Relaxed structures from a DFT study of these cases:
- RuO4 adsorbed on a full inhibitor layer of acetic acid (bound by AcOH → C2H3O2* + ½ H2; 7.6 per nm²), less one molecule per cell, on bare Ru(0001)
- the reaction RuO4 → RuO3* + O* at a full inhibitor layer of acetic acid (bound by AcOH → C2H3O2* + ½ H2; 7.6 per nm²), less one molecule per cell, on bare Ru(0001)
- the reaction RuO4 → RuO3* + O* at a full inhibitor layer of acetic acid (bound by AcOH → C2H3O2* + ½ H2; 7.6 per nm²) on bare Ru(0001)
- RuO4 adsorbed on a full inhibitor layer of acetic acid (bound by AcOH → C2H3O2* + ½ H2; 7.6 per nm²) on bare Ru(0001)
- the reaction [C2H2O2]H* + RuO4 → [C2H2O2]ORuO2(OH)* at a full inhibitor layer of acetic acid (bound by AcOH → C2H3O2* + ½ H2; 7.6 per nm²) on bare Ru(0001)

They can include metastable forms and reference structures, such as a clean host or a free molecule. Learned potentials proposed many of the starting structures, and made any amorphous part.

A slab (C24H36O28Ru101), relaxed in r2SCAN+rVV10 with the first 50 atoms held:
189
Lattice="13.485 0 0 -6.7425 11.6784 0 0 0 27.5" pbc="T T F"
Ru 0 1.557 6
Ru 2.697 1.557 6
Ru 5.394 1.557 6
Ru 8.091 1.557 6
Ru 10.788 1.557 6
Ru -1.349 3.893 6
Ru 1.348 3.893 6
Ru 4.045 3.893 6
Ru 6.742 3.893 6
Ru 9.439 3.893 6
Ru -2.697 6.229 6
Ru 0 6.229 6
Ru 2.697 6.229 6
Ru 5.394 6.229 6
Ru 8.091 6.229 6
Ru -4.046 8.564 6
Ru -1.349 8.564 6
Ru 1.348 8.564 6
Ru 4.045 8.564 6
Ru 6.742 8.564 6
Ru -5.394 10.9 6
Ru -2.697 10.9 6
Ru 0 10.9 6
Ru 2.697 10.9 6
Ru 5.394 10.9 6
Ru 1.348 0.779 8.126
Ru 4.045 0.779 8.126
Ru 6.742 0.779 8.126
Ru 9.439 0.779 8.126
Ru 12.136 0.779 8.126
Ru 0 3.114 8.126
Ru 2.697 3.114 8.126
Ru 5.394 3.114 8.126
Ru 8.091 3.114 8.126
Ru 10.788 3.114 8.126
Ru -1.349 5.45 8.126
Ru 1.348 5.45 8.126
Ru 4.045 5.45 8.126
Ru 6.742 5.45 8.126
Ru 9.439 5.45 8.126
Ru -2.697 7.786 8.126
Ru 0 7.786 8.126
Ru 2.697 7.786 8.126
Ru 5.394 7.786 8.126
Ru 8.091 7.786 8.126
Ru -4.046 10.121 8.126
Ru -1.349 10.121 8.126
Ru 1.348 10.121 8.126
Ru 4.045 10.121 8.126
Ru 6.742 10.121 8.126
Ru 0.003 1.562 10.246
Ru 4.05 3.889 10.246
Ru 2.688 6.224 10.24
Ru 5.388 6.223 10.248
Ru 1.349 8.566 10.25
Ru 4.044 8.57 10.243
Ru 5.399 10.908 10.249
Ru 2.702 1.552 10.254
Ru 5.399 1.555 10.258
Ru 8.09 1.556 10.254
Ru 10.792 1.562 10.26
Ru -1.349 3.893 10.256
Ru 1.351 3.896 10.251
Ru 6.748 3.894 10.259
Ru 9.443 3.888 10.266
Ru -2.704 6.229 10.25
Ru -0.004 6.231 10.251
Ru 8.092 6.222 10.253
Ru -4.044 8.558 10.253
Ru -1.35 8.567 10.256
Ru 6.748 8.566 10.251
Ru -5.402 10.895 10.258
Ru -2.696 10.898 10.26
Ru -0.005 10.898 10.259
Ru 2.696 10.904 10.256
Ru 5.392 7.781 12.236
Ru 1.353 0.749 12.285
Ru 4.075 0.793 12.299
Ru 6.776 0.751 12.299
Ru 9.486 0.796 12.304
Ru 12.142 0.779 12.29
Ru 0.039 3.113 12.292
Ru 2.679 3.12 12.287
Ru 5.394 3.089 12.295
Ru 8.098 3.122 12.3
Ru 10.825 3.142 12.312
Ru -1.37 5.446 12.285
Ru 4.039 5.443 12.272
Ru 9.399 5.441 12.31
Ru 1.335 5.483 12.292
Ru 6.684 5.469 12.303
Ru -2.694 7.796 12.296
Ru 0.023 7.774 12.288
Ru 2.732 7.803 12.277
Ru 8.083 7.786 12.285
Ru -4.065 10.145 12.3
Ru -1.368 10.094 12.31
Ru 1.336 10.135 12.295
Ru 4.045 10.103 12.281
Ru 6.726 10.076 12.303
O 1.4 0.579 14.333
O 6.956 0.574 14.348
O 12.014 0.754 14.33
O 5.338 2.891 14.348
O 0.265 3.098 14.338
O 2.503 3.144 14.336
O 8.133 3.299 14.34
O -1.45 5.335 14.332
O 4.122 5.461 14.311
O 1.296 5.702 14.343
O 0.18 7.642 14.331
O 3 7.927 14.342
O 7.944 7.854 14.332
O -2.633 7.952 14.337
O 4.018 9.914 14.344
O 9.771 0.849 14.362
O 4.227 0.946 14.358
O 11.017 3.343 14.391
O 9.14 5.308 14.366
O 6.353 5.6 14.39
O 6.65 9.688 14.377
O -1.484 9.883 14.367
O 1.279 10.284 14.358
O -4.167 10.357 14.378
C 10.904 0.826 14.925
C 4.841 1.889 14.934
C 1.385 3.106 14.922
C -1.932 4.345 14.945
C 8.56 4.333 14.926
C 5.215 5.488 14.937
C 0.796 6.709 14.919
C 7.259 8.724 14.931
C -2.082 8.921 14.929
C 3.54 8.907 14.93
C -4.742 11.331 14.94
C 0.787 11.294 14.935
C 10.943 0.872 16.421
C 5.005 1.808 16.42
C 1.379 3.114 16.414
C -1.87 4.409 16.44
C 8.377 4.364 16.413
C 5.119 5.387 16.426
C 0.939 6.813 16.403
C 7.121 8.557 16.415
C 3.649 8.844 16.423
C -2.123 8.906 16.427
C 0.874 11.348 16.429
C -4.74 11.406 16.436
H 7.353 4.084 16.642
H 6.35 7.808 16.599
H 2.689 0.516 16.742
H 4.944 0.773 16.747
H 5.969 2.228 16.698
H 5.056 4.332 16.69
H 1.871 6.356 16.727
H 0.921 7.858 16.703
H 1.007 0.002 16.784
H 7.546 0.697 16.776
H 11.876 1.324 16.751
H 10.085 1.418 16.808
H 0.536 2.544 16.798
H 2.31 2.734 16.819
H 1.278 4.145 16.754
H -0.83 4.457 16.754
H -2.361 5.325 16.773
H 8.602 5.349 16.815
H 4.202 5.849 16.782
H 3.835 7.828 16.76
H 8.052 8.18 16.835
H -2.985 8.336 16.769
H -1.22 8.414 16.793
H 4.435 9.505 16.775
H -2.15 9.921 16.819
H 1.809 10.911 16.763
H 4.159 11.531 16.806
H 4.234 2.387 16.932
H 11.151 3.545 16.903
H 9.029 3.621 16.872
H 5.983 5.813 16.929
H 0.113 6.301 16.899
H 2.702 9.145 16.868
H 6.822 9.483 16.896
H -4.423 10.468 16.881
H 0.051 10.769 16.853
O 3.558 3.776 18.856
O 3.208 6.534 18.852
O 1.006 4.858 19.113
Ru 2.651 5.063 19.529
O 2.833 5.087 21.215

A slab (C24H36O28Ru101), relaxed in r2SCAN+rVV10 with the first 50 atoms held:
189
Lattice="13.485 0 0 -6.7425 11.6784 0 0 0 27.5" pbc="T T F"
Ru 0 1.557 6
Ru 2.697 1.557 6
Ru 5.394 1.557 6
Ru 8.091 1.557 6
Ru 10.788 1.557 6
Ru -1.349 3.893 6
Ru 1.348 3.893 6
Ru 4.045 3.893 6
Ru 6.742 3.893 6
Ru 9.439 3.893 6
Ru -2.697 6.229 6
Ru 0 6.229 6
Ru 2.697 6.229 6
Ru 5.394 6.229 6
Ru 8.091 6.229 6
Ru -4.046 8.564 6
Ru -1.349 8.564 6
Ru 1.348 8.564 6
Ru 4.045 8.564 6
Ru 6.742 8.564 6
Ru -5.394 10.9 6
Ru -2.697 10.9 6
Ru 0 10.9 6
Ru 2.697 10.9 6
Ru 5.394 10.9 6
Ru 1.348 0.779 8.126
Ru 4.045 0.779 8.126
Ru 6.742 0.779 8.126
Ru 9.439 0.779 8.126
Ru 12.136 0.779 8.126
Ru 0 3.114 8.126
Ru 2.697 3.114 8.126
Ru 5.394 3.114 8.126
Ru 8.091 3.114 8.126
Ru 10.788 3.114 8.126
Ru -1.349 5.45 8.126
Ru 1.348 5.45 8.126
Ru 4.045 5.45 8.126
Ru 6.742 5.45 8.126
Ru 9.439 5.45 8.126
Ru -2.697 7.786 8.126
Ru 0 7.786 8.126
Ru 2.697 7.786 8.126
Ru 5.394 7.786 8.126
Ru 8.091 7.786 8.126
Ru -4.046 10.121 8.126
Ru -1.349 10.121 8.126
Ru 1.348 10.121 8.126
Ru 4.045 10.121 8.126
Ru 6.742 10.121 8.126
Ru 0.003 1.562 10.245
Ru 4.049 3.889 10.246
Ru 2.687 6.225 10.24
Ru 5.388 6.223 10.247
Ru 1.35 8.565 10.25
Ru 4.044 8.569 10.243
Ru 5.4 10.907 10.248
Ru 2.703 1.552 10.255
Ru 5.4 1.554 10.26
Ru 8.09 1.555 10.255
Ru 10.791 1.561 10.26
Ru -1.349 3.893 10.255
Ru 1.351 3.896 10.25
Ru 6.748 3.894 10.256
Ru 9.443 3.888 10.266
Ru -2.705 6.229 10.251
Ru -0.005 6.231 10.25
Ru 8.092 6.222 10.252
Ru -4.044 8.559 10.253
Ru -1.35 8.567 10.256
Ru 6.748 8.566 10.251
Ru -5.402 10.895 10.259
Ru -2.696 10.9 10.261
Ru -0.005 10.9 10.259
Ru 2.697 10.905 10.254
Ru 5.392 7.781 12.236
Ru 1.352 0.75 12.285
Ru 4.076 0.796 12.306
Ru 6.777 0.751 12.306
Ru 9.485 0.794 12.31
Ru 12.142 0.778 12.287
Ru 0.038 3.113 12.291
Ru 2.677 3.121 12.287
Ru 5.395 3.092 12.292
Ru 8.097 3.121 12.296
Ru 10.824 3.141 12.311
Ru -1.371 5.445 12.285
Ru 4.038 5.443 12.27
Ru 9.397 5.439 12.311
Ru 1.334 5.483 12.289
Ru 6.684 5.47 12.301
Ru -2.694 7.795 12.296
Ru 0.023 7.774 12.288
Ru 2.735 7.802 12.282
Ru 8.083 7.786 12.283
Ru -4.065 10.146 12.301
Ru -1.37 10.093 12.308
Ru 1.339 10.135 12.289
Ru 4.045 10.103 12.277
Ru 6.726 10.075 12.305
O 1.397 0.581 14.331
O 12.016 0.753 14.322
O 5.336 2.915 14.34
O 0.26 3.099 14.336
O 2.497 3.15 14.339
O 8.125 3.289 14.333
O -1.455 5.334 14.333
O 4.119 5.47 14.307
O 1.294 5.699 14.337
O 0.176 7.637 14.333
O -2.636 7.949 14.339
O 7.956 7.853 14.327
O 4.011 9.926 14.331
O 1.263 10.261 14.344
O 6.936 0.548 14.363
O 9.772 0.845 14.372
O 4.224 0.97 14.373
O 11.013 3.342 14.39
O 9.131 5.299 14.37
O 6.35 5.617 14.384
O 2.993 7.939 14.359
O 6.649 9.677 14.384
O -1.49 9.88 14.364
O -4.167 10.362 14.38
C 10.909 0.823 14.925
C 4.821 1.93 14.938
C 1.379 3.105 14.923
C -1.94 4.345 14.946
C 8.549 4.322 14.924
C 5.211 5.537 14.933
C 0.79 6.7 14.917
C 7.273 8.719 14.932
C -2.083 8.917 14.93
C 3.503 8.942 14.934
C 0.709 11.228 14.937
C -4.746 11.334 14.941
C 10.975 0.869 16.421
C 4.949 1.918 16.429
C 1.366 3.097 16.416
C 8.356 4.34 16.41
C -1.886 4.409 16.441
C 5.1 5.576 16.424
C 0.924 6.785 16.402
C 7.166 8.554 16.42
C -2.114 8.9 16.427
C 3.55 8.976 16.431
C 0.678 11.187 16.433
C -4.759 11.408 16.436
H 7.341 4.021 16.629
H 6.449 7.758 16.623
H 2.594 0.575 16.748
H 11.886 1.377 16.728
H 5.981 2.148 16.692
H 1.831 6.281 16.726
H 4.485 6.426 16.715
H 0.951 7.826 16.714
H 8.233 0.126 16.82
H 4.666 0.952 16.838
H 10.1 1.37 16.83
H 0.54 2.492 16.784
H 2.306 2.745 16.823
H 1.222 4.118 16.771
H -0.849 4.457 16.762
H 4.571 4.69 16.774
H -2.381 5.324 16.77
H 8.549 5.329 16.82
H 8.125 8.235 16.824
H -1.253 8.333 16.783
H -3.016 8.396 16.772
H 4.56 9.224 16.754
H 2.892 9.771 16.779
H -2.056 9.91 16.826
H 0.798 10.166 16.785
H 4.267 11.527 16.803
H -5.777 11.602 16.774
H -0.257 11.595 16.801
H 4.319 2.686 16.877
H 11.133 3.545 16.9
H 9.029 3.615 16.867
H 6.067 5.641 16.91
H 0.072 6.306 16.884
H 3.236 8.041 16.882
H 6.827 9.465 16.903
H -4.372 10.499 16.886
O 3.532 3.835 18.826
O 3.182 6.594 18.874
O 0.979 4.91 19.1
Ru 2.624 5.11 19.522
O 2.803 5.104 21.209

A slab (C24H36O24Ru100), relaxed in r2SCAN+rVV10 with the first 50 atoms held:
184
Lattice="13.485 0 0 -6.7425 11.6784 0 0 0 25" pbc="T T F"
Ru 0 1.557 6
Ru 2.697 1.557 6
Ru 5.394 1.557 6
Ru 8.091 1.557 6
Ru 10.788 1.557 6
Ru -1.349 3.893 6
Ru 1.348 3.893 6
Ru 4.045 3.893 6
Ru 6.742 3.893 6
Ru 9.439 3.893 6
Ru -2.697 6.229 6
Ru 0 6.229 6
Ru 2.697 6.229 6
Ru 5.394 6.229 6
Ru 8.091 6.229 6
Ru -4.046 8.564 6
Ru -1.349 8.564 6
Ru 1.348 8.564 6
Ru 4.045 8.564 6
Ru 6.742 8.564 6
Ru -5.394 10.9 6
Ru -2.697 10.9 6
Ru 0 10.9 6
Ru 2.697 10.9 6
Ru 5.394 10.9 6
Ru 1.348 0.779 8.126
Ru 4.045 0.779 8.126
Ru 6.742 0.779 8.126
Ru 9.439 0.779 8.126
Ru 12.136 0.779 8.126
Ru 0 3.114 8.126
Ru 2.697 3.114 8.126
Ru 5.394 3.114 8.126
Ru 8.091 3.114 8.126
Ru 10.788 3.114 8.126
Ru -1.349 5.45 8.126
Ru 1.348 5.45 8.126
Ru 4.045 5.45 8.126
Ru 6.742 5.45 8.126
Ru 9.439 5.45 8.126
Ru -2.697 7.786 8.126
Ru 0 7.786 8.126
Ru 2.697 7.786 8.126
Ru 5.394 7.786 8.126
Ru 8.091 7.786 8.126
Ru -4.046 10.121 8.126
Ru -1.349 10.121 8.126
Ru 1.348 10.121 8.126
Ru 4.045 10.121 8.126
Ru 6.742 10.121 8.126
Ru 0.003 1.562 10.247
Ru 2.7 1.554 10.25
Ru 9.446 3.887 10.246
Ru -2.7 6.23 10.25
Ru 2.689 6.225 10.246
Ru 5.383 6.226 10.25
Ru 8.085 6.229 10.242
Ru -4.045 8.56 10.25
Ru 5.401 1.553 10.257
Ru 8.09 1.56 10.271
Ru 10.788 1.557 10.258
Ru -1.345 3.896 10.258
Ru 1.35 3.894 10.252
Ru 4.053 3.892 10.252
Ru 6.749 3.886 10.255
Ru -0.006 6.231 10.254
Ru -1.351 8.565 10.257
Ru 1.347 8.569 10.252
Ru 4.048 8.565 10.253
Ru 6.74 8.564 10.251
Ru -5.398 10.898 10.251
Ru -2.698 10.891 10.255
Ru -0.006 10.901 10.262
Ru 2.693 10.905 10.263
Ru 5.395 10.903 10.251
Ru 1.357 0.75 12.285
Ru 4.068 0.781 12.283
Ru 6.773 0.764 12.306
Ru 9.483 0.8 12.32
Ru 12.138 0.776 12.283
Ru 0.04 3.111 12.301
Ru 2.683 3.12 12.282
Ru 5.396 3.072 12.303
Ru 10.834 3.132 12.295
Ru 8.128 3.158 12.308
Ru -1.377 5.446 12.297
Ru 4.034 5.449 12.287
Ru 6.683 5.446 12.284
Ru 9.387 5.441 12.284
Ru 1.33 5.478 12.291
Ru -2.707 7.79 12.296
Ru 0.017 7.773 12.293
Ru 2.718 7.805 12.279
Ru 5.426 7.794 12.281
Ru 8.105 7.769 12.261
Ru -4.077 10.13 12.293
Ru -1.374 10.092 12.311
Ru 1.324 10.141 12.299
Ru 4.031 10.106 12.295
Ru 6.727 10.093 12.29
O 8.711 4.417 13.987
O 1.416 0.562 14.334
O 12.018 0.741 14.324
O 4.183 0.888 14.34
O 2.517 3.152 14.336
O 6.355 5.35 14.336
O 4.123 5.474 14.345
O 1.27 5.685 14.346
O 5.73 7.862 14.347
O -2.677 7.956 14.337
O 2.858 7.962 14.338
O 6.946 0.607 14.373
O 9.775 0.867 14.402
O 5.306 2.824 14.38
O 0.277 3.11 14.371
O 11.016 3.308 14.374
O -1.533 5.337 14.369
O 0.133 7.615 14.352
O -1.509 9.877 14.379
O 3.923 9.93 14.375
O 6.709 9.863 14.377
O -4.199 10.304 14.364
O 1.227 10.295 14.369
C 10.922 0.829 14.937
C 4.77 1.827 14.938
C 1.405 3.167 14.929
C 5.241 5.396 14.92
C 0.74 6.671 14.925
C 6.364 8.787 14.929
C -2.121 8.92 14.932
C 3.393 8.932 14.934
C -4.779 11.272 14.927
C -2.019 4.332 14.955
C 0.745 11.303 14.95
C 8.552 4.645 15.279
H 7.089 3.165 15.607
H 8.725 2.582 15.755
O 8.826 5.707 15.804
C 8.072 3.421 16.002
H 7.777 8.086 16.309
C 6.778 8.535 16.348
C 11.023 0.874 16.435
C 4.816 1.734 16.436
C 1.44 3.259 16.427
C 5.236 5.328 16.419
C 0.818 6.708 16.423
C -2.18 8.895 16.431
C 3.418 8.87 16.435
C -4.832 11.303 16.426
C 0.829 11.333 16.448
C -2.071 4.362 16.457
H 4.852 0.686 16.73
H 11.915 1.434 16.712
H 4.894 4.337 16.714
H 1.871 11.22 16.742
H -5.845 11.565 16.733
H 2.585 0.4 16.785
H 7.191 0.591 16.843
H 3.909 2.177 16.848
H 5.674 2.266 16.839
H 2.428 3.567 16.761
H 10.568 3.786 16.821
H -1.163 3.904 16.846
H 0.713 3.99 16.766
H -2.155 5.389 16.805
H 6.233 5.503 16.818
H 4.525 6.051 16.817
H -0.063 6.212 16.833
H 1.71 6.186 16.763
H 0.826 7.739 16.769
H 3.518 7.837 16.758
H 6.115 7.818 16.82
H -3.05 8.328 16.757
H -1.285 8.39 16.798
H 2.474 9.251 16.82
H 4.23 9.47 16.837
H -2.196 9.908 16.83
H 4.392 11.531 16.804
H 10.138 1.318 16.885
H 1.181 2.291 16.857
H 6.82 9.458 16.919
H -4.539 10.349 16.851
H 0.262 10.495 16.858
H 8.032 3.596 17.077

A slab (C24H36O28Ru101), relaxed in r2SCAN+rVV10 with the first 50 atoms held:
189
Lattice="13.485 0 0 -6.7425 11.6784 0 0 0 27.5" pbc="T T F"
Ru 0 1.557 6
Ru 2.697 1.557 6
Ru 5.394 1.557 6
Ru 8.091 1.557 6
Ru 10.788 1.557 6
Ru -1.349 3.893 6
Ru 1.348 3.893 6
Ru 4.045 3.893 6
Ru 6.742 3.893 6
Ru 9.439 3.893 6
Ru -2.697 6.229 6
Ru 0 6.229 6
Ru 2.697 6.229 6
Ru 5.394 6.229 6
Ru 8.091 6.229 6
Ru -4.046 8.564 6
Ru -1.349 8.564 6
Ru 1.348 8.564 6
Ru 4.045 8.564 6
Ru 6.742 8.564 6
Ru -5.394 10.9 6
Ru -2.697 10.9 6
Ru 0 10.9 6
Ru 2.697 10.9 6
Ru 5.394 10.9 6
Ru 1.348 0.779 8.126
Ru 4.045 0.779 8.126
Ru 6.742 0.779 8.126
Ru 9.439 0.779 8.126
Ru 12.136 0.779 8.126
Ru 0 3.114 8.126
Ru 2.697 3.114 8.126
Ru 5.394 3.114 8.126
Ru 8.091 3.114 8.126
Ru 10.788 3.114 8.126
Ru -1.349 5.45 8.126
Ru 1.348 5.45 8.126
Ru 4.045 5.45 8.126
Ru 6.742 5.45 8.126
Ru 9.439 5.45 8.126
Ru -2.697 7.786 8.126
Ru 0 7.786 8.126
Ru 2.697 7.786 8.126
Ru 5.394 7.786 8.126
Ru 8.091 7.786 8.126
Ru -4.046 10.121 8.126
Ru -1.349 10.121 8.126
Ru 1.348 10.121 8.126
Ru 4.045 10.121 8.126
Ru 6.742 10.121 8.126
Ru -0.001 1.562 10.244
Ru 2.702 1.556 10.239
Ru 10.79 1.553 10.244
Ru 1.35 3.898 10.243
Ru 4.058 3.895 10.246
Ru 2.694 6.219 10.245
Ru 8.073 6.22 10.231
Ru -4.028 8.567 10.249
Ru 1.349 8.566 10.245
Ru 4.043 8.563 10.246
Ru 6.735 8.571 10.242
Ru -5.396 10.899 10.24
Ru -2.695 10.894 10.246
Ru 5.395 10.902 10.248
Ru 5.405 1.565 10.252
Ru 8.096 1.56 10.255
Ru -1.341 3.903 10.269
Ru 6.754 3.903 10.289
Ru 9.432 3.876 10.256
Ru -2.687 6.228 10.272
Ru -0.021 6.227 10.277
Ru 5.4 6.219 10.276
Ru -1.346 8.572 10.27
Ru -0.006 10.901 10.257
Ru 2.694 10.902 10.259
Ru 1.355 0.755 12.27
Ru 4.063 0.796 12.275
Ru 6.775 0.768 12.284
Ru 9.488 0.784 12.297
Ru 12.137 0.765 12.283
Ru 0.049 3.101 12.287
Ru 2.688 3.118 12.271
Ru 5.392 3.084 12.31
Ru 10.807 3.108 12.292
Ru 4.042 5.447 12.295
Ru 9.403 5.38 12.274
Ru 1.329 5.481 12.294
Ru 0.036 7.785 12.304
Ru 2.714 7.797 12.263
Ru 5.397 7.808 12.295
Ru 8.093 7.903 12.264
Ru -4.076 10.139 12.295
Ru -1.358 10.128 12.317
Ru 1.322 10.14 12.295
Ru 4.028 10.095 12.298
Ru 6.729 10.09 12.283
Ru 8.124 3.094 12.364
Ru -1.308 5.371 12.413
Ru 6.644 5.408 12.426
Ru -2.68 7.925 12.382
O 8.096 6.365 13.392
O -2.857 6.28 13.522
O 1.383 0.574 14.315
O 6.949 0.631 14.322
O 11.997 0.662 14.336
O 4.147 0.897 14.334
O 0.339 2.947 14.334
O 11.013 3.135 14.344
O 2.559 3.159 14.325
O 4.037 5.498 14.348
O 1.299 5.698 14.345
O 2.786 7.94 14.296
O 6.668 9.894 14.343
O 9.753 0.779 14.352
O 5.272 2.83 14.368
O 0.075 7.58 14.367
O 5.676 7.895 14.385
O 3.871 9.889 14.405
O -1.4 10.179 14.427
O -4.215 10.339 14.36
O 1.235 10.323 14.372
O 8.051 3.085 14.481
O -1.161 4.929 14.512
O 6.25 5.241 14.483
O -2.614 8.377 14.607
C 10.881 0.698 14.918
C 4.722 1.848 14.926
C 1.448 3.064 14.913
C 0.706 6.641 14.935
C 3.273 8.91 14.929
C -4.83 11.284 14.918
C 0.772 11.359 14.923
C -1.784 3.959 15.009
C 5.113 5.391 14.992
C 6.178 8.906 14.953
C -2.002 9.361 15.141
O 9.176 4.852 15.163
Ru -3.575 6.733 15.323
C 8.395 3.887 15.382
O 8.457 7.515 15.797
C 10.879 0.623 16.415
C 4.779 1.789 16.424
C 1.451 3.107 16.41
C 0.698 6.623 16.432
C 3.106 8.81 16.417
C -4.959 11.275 16.411
C 0.86 11.495 16.414
C -1.734 3.726 16.49
C 5.039 5.456 16.489
C 6.184 8.985 16.451
H 7.942 0.824 16.648
O -2.409 6.479 16.565
H 2.044 8.89 16.627
C -1.999 9.495 16.627
H 5.817 1.666 16.721
H -1.256 2.766 16.66
H 0.917 3.997 16.733
H -0.16 6.03 16.743
H 3.427 7.822 16.74
H 3.628 11.391 16.716
H -6.002 11.46 16.664
H 2.372 0.409 16.835
H 11.895 0.622 16.803
H 4.203 0.953 16.806
H 10.322 1.461 16.828
H 0.927 2.239 16.806
H 2.465 3.143 16.793
H 6.967 3.178 16.804
C 7.944 3.644 16.793
H 4.041 5.745 16.81
H 1.619 6.19 16.816
H 0.543 7.621 16.83
H 7.212 8.912 16.791
H 5.775 9.948 16.753
H -4.635 10.325 16.825
H 1.533 10.767 16.849
H -0.13 11.357 16.843
H 4.411 2.716 16.854
H 10.737 3.695 16.883
H 5.282 4.482 16.906
H 5.793 6.154 16.85
H 5.614 8.177 16.892
H -2.11 10.544 16.893
H -1.2 4.512 17.006
H -1.04 9.136 17.004
H 3.652 9.567 16.965
H -2.782 8.892 17.076
H 8.653 2.971 17.283
H 7.934 4.584 17.342

A slab (C24H36O28Ru101, net moment 1.3 μB), relaxed in r2SCAN+rVV10 with the first 50 atoms held:
189
Lattice="13.485 0 0 -6.7425 11.6784 0 0 0 27.5" pbc="T T F"
Ru 0 1.557 6
Ru 2.697 1.557 6
Ru 5.394 1.557 6
Ru 8.091 1.557 6
Ru 10.788 1.557 6
Ru -1.349 3.893 6
Ru 1.348 3.893 6
Ru 4.045 3.893 6
Ru 6.742 3.893 6
Ru 9.439 3.893 6
Ru -2.697 6.229 6
Ru 0 6.229 6
Ru 2.697 6.229 6
Ru 5.394 6.229 6
Ru 8.091 6.229 6
Ru -4.046 8.564 6
Ru -1.349 8.564 6
Ru 1.348 8.564 6
Ru 4.045 8.564 6
Ru 6.742 8.564 6
Ru -5.394 10.9 6
Ru -2.697 10.9 6
Ru 0 10.9 6
Ru 2.697 10.9 6
Ru 5.394 10.9 6
Ru 1.348 0.779 8.126
Ru 4.045 0.779 8.126
Ru 6.742 0.779 8.126
Ru 9.439 0.779 8.126
Ru 12.136 0.779 8.126
Ru 0 3.114 8.126
Ru 2.697 3.114 8.126
Ru 5.394 3.114 8.126
Ru 8.091 3.114 8.126
Ru 10.788 3.114 8.126
Ru -1.349 5.45 8.126
Ru 1.348 5.45 8.126
Ru 4.045 5.45 8.126
Ru 6.742 5.45 8.126
Ru 9.439 5.45 8.126
Ru -2.697 7.786 8.126
Ru 0 7.786 8.126
Ru 2.697 7.786 8.126
Ru 5.394 7.786 8.126
Ru 8.091 7.786 8.126
Ru -4.046 10.121 8.126
Ru -1.349 10.121 8.126
Ru 1.348 10.121 8.126
Ru 4.045 10.121 8.126
Ru 6.742 10.121 8.126
Ru -0.001 1.562 10.244
Ru 2.702 1.556 10.239
Ru 10.79 1.553 10.245
Ru 1.35 3.898 10.243
Ru 4.058 3.895 10.246
Ru 2.693 6.218 10.246
Ru 8.073 6.22 10.23
Ru -4.029 8.568 10.248
Ru 1.349 8.566 10.245
Ru 4.043 8.563 10.247
Ru 6.735 8.571 10.242
Ru -5.396 10.899 10.239
Ru -2.695 10.894 10.246
Ru 5.394 10.903 10.248
Ru 5.404 1.565 10.252
Ru 8.096 1.56 10.255
Ru -1.341 3.904 10.27
Ru 6.754 3.903 10.29
Ru 9.432 3.877 10.257
Ru -2.687 6.228 10.273
Ru -0.021 6.227 10.277
Ru 5.4 6.219 10.276
Ru -1.345 8.572 10.269
Ru -0.006 10.901 10.257
Ru 2.694 10.902 10.259
Ru 1.355 0.754 12.27
Ru 4.063 0.796 12.275
Ru 6.775 0.768 12.284
Ru 9.489 0.784 12.297
Ru 12.137 0.765 12.283
Ru 0.049 3.101 12.288
Ru 2.688 3.118 12.271
Ru 5.392 3.083 12.31
Ru 10.808 3.108 12.293
Ru 4.042 5.447 12.295
Ru 9.399 5.38 12.275
Ru 1.328 5.481 12.294
Ru 0.037 7.785 12.304
Ru 2.714 7.797 12.263
Ru 5.397 7.808 12.295
Ru 8.093 7.901 12.264
Ru -4.076 10.138 12.295
Ru -1.359 10.128 12.316
Ru 1.322 10.14 12.295
Ru 4.029 10.095 12.298
Ru 6.73 10.09 12.282
Ru 8.123 3.093 12.363
Ru -1.309 5.371 12.415
Ru 6.644 5.409 12.428
Ru -2.679 7.924 12.378
O 8.093 6.366 13.399
O -2.857 6.279 13.518
O 1.384 0.574 14.314
O 6.949 0.63 14.322
O 11.998 0.658 14.336
O 4.147 0.896 14.334
O 0.339 2.95 14.335
O 11.024 3.128 14.346
O 2.559 3.158 14.326
O 4.036 5.498 14.347
O 1.297 5.697 14.347
O 2.788 7.94 14.296
O 6.67 9.891 14.343
O 9.754 0.778 14.352
O 5.272 2.829 14.368
O 0.076 7.581 14.366
O 5.679 7.893 14.384
O 3.873 9.887 14.404
O -1.401 10.177 14.426
O -4.214 10.337 14.362
O 1.236 10.323 14.372
O 8.049 3.082 14.482
O -1.169 4.935 14.521
O 6.249 5.238 14.485
O -2.607 8.369 14.606
C 10.882 0.695 14.917
C 4.723 1.847 14.926
C 1.448 3.064 14.914
C 0.707 6.643 14.936
C 3.277 8.908 14.929
C -4.829 11.284 14.919
C 0.773 11.359 14.923
C -1.781 3.956 15.013
C 5.111 5.389 14.993
C 6.183 8.902 14.953
C -2.002 9.358 15.139
O 9.195 4.837 15.157
Ru -3.555 6.711 15.333
C 8.397 3.886 15.378
O 8.473 7.476 15.84
C 10.88 0.62 16.415
C 4.782 1.787 16.423
C 1.451 3.107 16.411
C 0.696 6.628 16.432
C 3.116 8.809 16.417
C -4.959 11.279 16.412
C 0.862 11.495 16.414
C -1.732 3.723 16.495
C 5.035 5.456 16.489
C 6.199 8.976 16.45
H 7.936 0.826 16.647
O -2.424 6.5 16.619
H 2.056 8.899 16.633
C -2.006 9.499 16.624
H 5.82 1.663 16.719
H -1.255 2.763 16.666
H 0.928 4.003 16.733
H -0.172 6.05 16.744
H 3.429 7.818 16.738
H 3.629 11.388 16.716
H -6.002 11.463 16.662
H 2.37 0.415 16.832
H 11.897 0.619 16.803
H 4.206 0.952 16.806
H 10.323 1.458 16.828
H 0.916 2.245 16.806
H 2.466 3.129 16.794
H 6.961 3.195 16.8
C 7.939 3.66 16.789
H 4.038 5.752 16.808
H 1.61 6.183 16.819
H 0.556 7.63 16.827
H 7.229 8.894 16.783
H 5.799 9.941 16.759
H -4.634 10.331 16.829
H 1.543 10.773 16.847
H -0.126 11.347 16.845
H 4.415 2.715 16.855
H 10.74 3.693 16.888
H 5.269 4.48 16.907
H 5.794 6.148 16.852
H 5.627 8.17 16.892
H -2.1 10.551 16.885
H -1.198 4.51 17.01
H -1.057 9.123 17.009
H 3.671 9.561 16.963
H -2.803 8.911 17.07
H 8.646 2.994 17.291
H 7.927 4.608 17.326
